Relaxed surfaces of Si2PBC2 (Cmc21)

Miller indices refer to the conventional cell with roughly a = 9.4 Å, b = 5.4 Å, c = 5.1 Å. A slab's termination, or an adsorbate's site, needn't be the most stable one. Unless it was free, the lattice is the bulk crystal's, which may come from another functional.

A (310) slab (8 B, 16 C, 8 P and 16 Si atoms), relaxed in r2SCAN+rVV10:
48
Lattice="5.1348 0 0 0 9.3324 0 0 0 22.7445" pbc="T T F"
P 0.04 6.162 6.897
C 3.272 0.014 7.039
C 3.257 3.081 6.993
Si 5.022 0.007 7.099
B 3.392 6.243 7.147
Si 4.981 3.098 7.16
Si 2.571 1.557 7.72
B 0.759 7.734 7.708
P 2.649 7.869 7.733
C 0.664 1.555 7.767
C 0.656 4.643 7.75
Si 2.559 4.58 7.757
C 3.192 7.755 9.532
P 0.036 1.522 9.595
B 3.256 1.581 9.628
C 3.187 4.644 9.61
Si 5.104 4.667 9.567
Si 5.107 7.77 9.585
Si 2.544 6.219 10.432
C 0.622 0.014 10.451
B 0.702 3.066 10.468
P 2.62 3.136 10.507
C 0.626 6.208 10.469
Si 2.547 9.295 10.488
P 0.052 6.185 12.238
Si 5.115 0.026 12.256
C 3.193 3.113 12.275
Si 5.111 3.102 12.312
B 3.269 6.255 12.276
C 3.189 9.308 12.294
C 0.619 4.677 13.135
B 0.689 7.74 13.117
P 2.603 7.799 13.149
C 0.624 1.566 13.212
Si 2.539 1.551 13.159
Si 2.537 4.654 13.177
P 0.082 1.452 15.012
B 3.327 1.587 15.037
C 3.223 4.678 14.994
Si 5.126 4.741 14.987
Si 0.004 7.764 15.025
C 3.231 7.766 14.978
B 0.825 3.078 15.598
Si 2.414 6.223 15.584
Si 2.455 9.314 15.645
C 0.704 9.307 15.706
P 2.608 3.16 15.848
C 0.689 6.24 15.751

A (010) slab (8 B, 16 C, 8 P and 16 Si atoms), relaxed in r2SCAN+rVV10:
48
Lattice="5.1348 0 0 0 9.3154 0 0 0 22.7967" pbc="T T F"
P 2.588 0 6.959
B 0.795 0 7.106
Si 2.456 3.071 7.14
C 0.712 3.156 7.061
C 0.712 6.159 7.061
Si 2.456 6.245 7.14
C 3.227 1.516 7.766
Si 5.121 1.636 7.753
P 0.103 4.658 7.759
B 3.345 4.658 7.8
Si 5.121 7.679 7.753
C 3.227 7.799 7.766
C 0.617 1.509 9.606
Si 2.531 1.575 9.586
B 0.688 4.658 9.593
P 2.603 4.658 9.648
Si 2.531 7.74 9.586
C 0.617 7.806 9.606
P 0.049 0 10.463
B 3.269 0 10.533
C 3.186 3.125 10.48
Si 5.11 3.068 10.51
C 3.186 6.19 10.48
Si 5.11 6.247 10.51
B 0.702 0 12.264
P 2.617 0 12.334
C 0.618 3.125 12.317
Si 2.543 3.068 12.287
C 0.618 6.19 12.317
Si 2.543 6.247 12.287
P 0.036 4.658 13.149
C 3.184 1.509 13.19
Si 5.099 1.575 13.21
B 3.255 4.658 13.203
Si 5.099 7.74 13.21
C 3.184 7.806 13.19
C 0.659 1.516 15.031
Si 2.553 1.636 15.043
B 0.777 4.658 14.996
P 2.67 4.658 15.038
Si 2.553 7.679 15.043
C 0.659 7.799 15.031
B 3.362 0 15.69
Si 5.023 3.071 15.656
C 3.279 3.156 15.736
C 3.279 6.159 15.736
Si 5.023 6.245 15.656
P 0.021 0 15.838

A (100) slab (6 B, 12 C, 6 P and 12 Si atoms), relaxed in r2SCAN+rVV10:
36
Lattice="5.1348 0 0 0 5.3914 0 0 0 27.693" pbc="T T F"
P 1.896 3.702 7.016
B 1.629 1.899 7.507
C 3.287 4.36 8.298
C 0.755 0.972 8.38
Si 0.203 4.552 8.354
Si 2.777 0.775 8.513
Si 0.121 1.837 9.934
Si 2.7 3.563 9.931
C 3.354 1.772 10.021
C 0.761 3.632 9.964
B 0.854 0.869 11.509
P 2.771 0.923 11.535
P 0.2 4.473 11.504
B 3.416 4.525 11.519
C 0.772 3.61 13.032
Si 0.128 1.813 13.092
C 3.341 1.783 13.052
Si 2.695 3.58 13.104
C 0.773 0.913 14.641
Si 2.695 0.882 14.601
Si 0.127 4.507 14.589
C 3.339 4.477 14.661
P 0.203 1.772 16.158
B 3.421 1.827 16.184
B 0.849 3.562 16.174
P 2.767 3.614 16.189
C 0.786 0.924 17.672
C 3.328 4.455 17.729
Si 2.688 0.859 17.759
Si 0.133 4.524 17.762
Si 0.209 1.921 19.18
C 3.322 1.724 19.313
Si 2.771 3.535 19.339
C 0.72 3.727 19.395
B 4.196 0.797 20.186
P 4.464 4.385 20.677

A (110) slab (6 B, 12 C, 6 P and 12 Si atoms), relaxed in r2SCAN+rVV10 with the first 12 atoms held:
36
Lattice="5.1348 0 0 0 5.3815 0 0 0 26.2154" pbc="T T F"
Si 2.553 1.815 11.526
C 3.197 3.609 11.527
C 0.63 1.772 11.566
Si 5.12 3.567 11.567
P 0.062 0.882 13.071
B 3.277 0.923 13.142
C 0.63 4.516 13.093
Si 2.553 4.46 13.11
B 0.71 1.778 14.618
Si 5.12 3.622 14.65
P 2.63 1.819 14.689
C 3.197 3.567 14.666
C 3.28 0.883 6.901
C 0.737 4.542 6.998
Si 5.009 0.734 7.109
Si 2.494 4.666 7.068
C 0.662 1.848 8.382
Si 2.578 1.76 8.385
P 0.088 3.58 8.378
B 3.317 3.573 8.46
C 3.191 0.876 9.998
Si 5.117 0.922 9.983
B 0.707 4.453 9.963
P 2.628 4.506 10.02
C 3.193 0.932 16.19
Si 5.108 0.88 16.231
Si 2.555 4.518 16.194
C 0.635 4.473 16.25
C 0.652 1.847 17.764
Si 2.557 1.791 17.797
P 0.055 3.563 17.762
B 3.298 3.596 17.785
C 3.269 0.862 19.208
Si 5.019 0.865 19.173
B 0.814 4.562 19.2
P 2.588 4.623 19.207
